Relaxed structures: I41/amd BaCu2O2(100) on Pbcn CaNb2O6(100)

1 cell of BaCu2O2(100) on 2 of CaNb2O6(100), with [010] along [010]; the film is strained by +3.9% and +0.8% in the plane and −1.9% along its normal. The learned potential PET-MAD placed the film on the substrate, for up to three pairs of terminations. DFT then relaxed up to 6 Å on each side of the interface, with the rest of the substrate held and the rest of the film rigid, and the same atoms of each slab alone.

The interface (14 Ba, 12 Ca, 28 Cu, 24 Nb and 100 O atoms), relaxed in r2SCAN+rVV10:
178
Lattice="0 5.7365 0 -10.4126 0 0 0 0 56" pbc="T T F"
Ca -6.434 4.185 7.523
Ca -1.227 4.185 7.523
O -7.246 2.338 8.308
O -2.04 2.338 8.308
O -9.829 3.453 8.445
O -4.623 3.453 8.445
O -5.349 0.3 8.513
O -0.143 0.3 8.513
O -7.862 5.35 8.611
O -2.656 5.35 8.611
Nb -6.765 1.117 9.501
Nb -1.559 1.117 9.501
Nb -9.363 4.713 9.612
Nb -4.157 4.713 9.612
O -8.476 0.835 10.694
O -3.269 0.835 10.694
O -5.86 4.96 10.745
O -0.654 4.96 10.745
O -5.861 2.091 10.921
O -0.654 2.091 10.921
O -8.458 3.67 10.968
O -3.252 3.67 10.968
Nb -9.375 1.801 12.111
Nb -4.169 1.801 12.111
Nb -6.767 3.944 12.114
Nb -1.561 3.944 12.114
O -7.869 2.479 13.102
O -2.663 2.479 13.102
O -5.266 3.258 13.102
O -0.059 3.258 13.102
O -9.922 0.541 13.255
O -4.716 0.541 13.255
O -7.319 5.195 13.255
O -2.113 5.195 13.255
Ca -6.508 1.287 14.583
Ca -1.302 1.287 14.583
Ca -9.111 4.449 14.583
Ca -3.905 4.449 14.583
O -8.3 0.541 15.912
O -3.093 0.541 15.912
O -5.697 5.195 15.912
O -0.49 5.195 15.912
O -10.353 2.479 16.064
O -5.147 2.479 16.064
O -7.75 3.258 16.064
O -2.544 3.258 16.064
Nb -8.851 1.794 17.056
Nb -3.644 1.794 17.056
Nb -6.248 3.942 17.056
Nb -1.041 3.942 17.056
O -7.163 2.077 18.22
O -1.956 2.077 18.22
O -9.766 3.659 18.22
O -4.56 3.659 18.22
O -9.766 0.791 18.438
O -4.56 0.791 18.438
O -7.163 4.945 18.438
O -1.956 4.945 18.438
Nb -6.248 1.074 19.602
Nb -1.041 1.074 19.602
Nb -8.851 4.662 19.602
Nb -3.644 4.662 19.602
O -7.75 0.39 20.593
O -2.544 0.39 20.593
O -10.353 5.347 20.593
O -5.147 5.347 20.593
O -5.697 2.327 20.745
O -0.49 2.327 20.745
O -8.3 3.41 20.745
O -3.093 3.41 20.745
Ca -9.111 1.581 22.074
Ca -3.905 1.581 22.074
Ca -6.508 4.156 22.074
Ca -1.302 4.156 22.074
O -7.319 2.327 23.403
O -2.113 2.327 23.403
O -9.922 3.41 23.403
O -4.716 3.41 23.403
O -5.266 0.39 23.555
O -0.059 0.39 23.555
O -7.869 5.347 23.555
O -2.663 5.347 23.555
Nb -6.787 1.051 24.531
Nb -9.384 4.668 24.546
Nb -4.153 4.656 24.543
Nb -1.56 1.09 24.564
O -5.847 4.926 25.642
O -3.233 0.789 25.706
O -8.48 0.786 25.75
O -0.633 4.973 25.753
O -5.864 2.045 25.9
O -8.485 3.636 25.905
O -0.662 2.074 25.979
O -3.234 3.674 25.968
Nb -6.761 3.9 27.006
Nb -4.215 1.767 27.082
Nb -1.547 3.95 27.114
Nb -9.373 1.778 27.172
O -5.276 3.234 27.991
O -7.942 2.582 28.144
O -0.045 3.294 28.093
O -7.191 5.232 28.082
O -4.702 0.511 28.188
O -2.707 2.487 28.155
O -2.034 5.122 28.38
O -9.858 0.643 28.475
Ca -8.916 4.48 29.157
Ca -4.012 4.457 29.221
Cu -2.085 1.862 29.765
Ba -9.037 1.621 31.198
O -9.239 4.469 31.325
Cu -5.383 0.232 31.448
O -1.368 1.558 31.396
Cu -5.39 3.07 31.463
O -4.237 4.517 31.456
Ba -1.395 4.562 31.501
O -6.503 1.649 31.585
Cu -2.631 1.642 32.734
Cu -8.078 4.496 32.745
Cu -0.067 0.203 34.127
O -9.346 1.641 34.064
O -3.857 1.665 34.096
Cu -0.076 3.078 34.115
O -6.829 4.52 34.105
Ba -6.656 1.637 34.202
Ba -4.088 4.525 34.172
O -1.244 4.514 34.163
Cu -2.708 1.684 35.517
Cu -7.992 4.487 35.513
Cu -5.342 0.214 36.937
Ba -9.259 1.649 36.936
O -6.5 1.64 36.937
O -1.556 1.745 36.937
Cu -5.346 3.08 36.938
O -9.137 4.418 36.938
O -4.192 4.519 36.937
Ba -1.435 4.521 36.936
Cu -2.743 1.649 38.334
Cu -7.948 4.518 38.332
Cu -0.14 0.212 39.73
O -3.931 1.55 39.731
O -9.399 1.651 39.73
Ba -6.641 1.653 39.729
Cu -0.135 3.083 39.73
Ba -4.052 4.517 39.729
O -1.294 4.509 39.73
O -6.762 4.613 39.73
Cu -2.742 1.649 41.125
Cu -7.949 4.518 41.127
Cu -5.342 0.214 42.523
Ba -9.259 1.649 42.522
O -6.5 1.64 42.523
O -1.556 1.745 42.523
Cu -5.346 3.08 42.523
O -9.137 4.418 42.524
O -4.192 4.519 42.523
Ba -1.435 4.521 42.522
Cu -2.743 1.649 43.92
Cu -7.948 4.518 43.918
Ba -6.662 1.639 45.344
O -3.896 1.602 45.305
Ba -4.115 4.506 45.347
Cu -0.219 0.217 45.382
O -9.445 1.64 45.376
Cu -0.219 3.068 45.384
O -1.386 4.513 45.373
O -6.873 4.568 45.394
Cu -2.388 1.634 46.439
Cu -8.236 4.5 46.653
O -6.552 1.638 48.041
O -9.48 4.401 47.956
O -4.303 4.504 48.028
Ba -9.196 1.673 48.129
Cu -5.395 0.226 48.193
O -1.578 1.638 48.151
Cu -5.402 3.054 48.194
Ba -1.565 4.507 48.158
Cu -3.447 1.642 48.544

The strained slab of I41/amd BaCu2O2(100) alone (14 Ba, 28 Cu and 28 O atoms), relaxed in r2SCAN+rVV10:
70
Lattice="0 5.7365 0 -10.4126 0 0 0 0 30.72" pbc="T T F"
Cu -3.451 1.642 6.595
Cu -5.404 0.239 6.88
Cu -5.405 3.043 6.881
O -6.555 1.64 7.005
O -1.599 1.641 6.955
Ba -9.231 1.676 6.99
O -4.335 4.509 7.03
Ba -1.599 4.509 6.955
O -9.515 4.409 7.121
Cu -8.24 4.497 8.404
Cu -2.397 1.641 8.696
Cu -0.236 0.224 9.696
O -9.464 1.645 9.705
Cu -0.24 3.07 9.694
O -6.884 4.549 9.664
O -1.398 4.52 9.713
Ba -6.659 1.644 9.758
O -3.926 1.631 9.812
Ba -4.131 4.518 9.762
Cu -7.993 4.501 11.118
Cu -2.793 1.677 11.225
Cu -5.337 0.222 12.546
O -6.495 1.648 12.547
Ba -9.254 1.657 12.545
O -1.551 1.753 12.546
Cu -5.342 3.088 12.547
O -9.133 4.426 12.548
O -4.188 4.527 12.546
Ba -1.43 4.529 12.546
Cu -2.739 1.657 13.944
Cu -7.944 4.525 13.942
Cu -0.135 0.219 15.34
O -3.926 1.557 15.341
O -9.394 1.658 15.339
Ba -6.637 1.66 15.339
Cu -0.131 3.09 15.339
Ba -4.048 4.525 15.338
O -1.289 4.516 15.339
O -6.757 4.621 15.339
Cu -2.737 1.657 16.735
Cu -7.945 4.525 16.737
Cu -5.337 0.222 18.132
O -6.495 1.648 18.133
Ba -9.254 1.657 18.131
O -1.551 1.753 18.132
Cu -5.342 3.088 18.133
O -9.133 4.426 18.134
O -4.188 4.527 18.132
Ba -1.43 4.529 18.132
Cu -2.739 1.657 19.529
Cu -7.944 4.525 19.527
O -3.892 1.61 20.914
Cu -0.214 0.225 20.991
O -9.44 1.648 20.985
Ba -6.657 1.647 20.953
Cu -0.215 3.076 20.994
Ba -4.11 4.514 20.956
O -1.381 4.521 20.982
O -6.869 4.575 21.003
Cu -2.383 1.641 22.048
Cu -8.231 4.507 22.262
O -9.476 4.408 23.566
O -4.298 4.511 23.637
O -6.547 1.646 23.651
Ba -9.192 1.681 23.738
Cu -5.391 0.233 23.803
O -1.573 1.645 23.76
Cu -5.398 3.062 23.804
Ba -1.56 4.515 23.767
Cu -3.443 1.65 24.154
